Relaxed structures: WSSe on HfSeS

In the stack, the two sheets are strained by up to about 3% to share a cell.

The stack (Hf3S7Se7W4), relaxed in r2SCAN+rVV10:
21
Lattice="6.4328 0 0 3.2164 5.571 0 0 0 23.7225" pbc="T T F"
Se 4.289 0 7.007
Se 1.072 1.857 7.007
Se 4.288 3.714 7.007
Hf 0 0 8.607
Hf 3.216 1.857 8.607
Hf 6.433 3.714 8.607
S 2.145 0.002 9.984
S 5.36 1.857 9.988
S 2.144 3.712 9.987
Se 3.526 2.027 13.481
Se 6.746 2.028 13.482
Se 5.134 4.81 13.486
Se 8.351 4.815 13.484
W 0.31 0.17 15.193
W 3.526 0.171 15.193
W 1.919 2.956 15.192
W 5.135 2.955 15.193
S 3.526 2.027 16.731
S 6.742 2.027 16.731
S 5.134 4.812 16.731
S 8.35 4.812 16.731
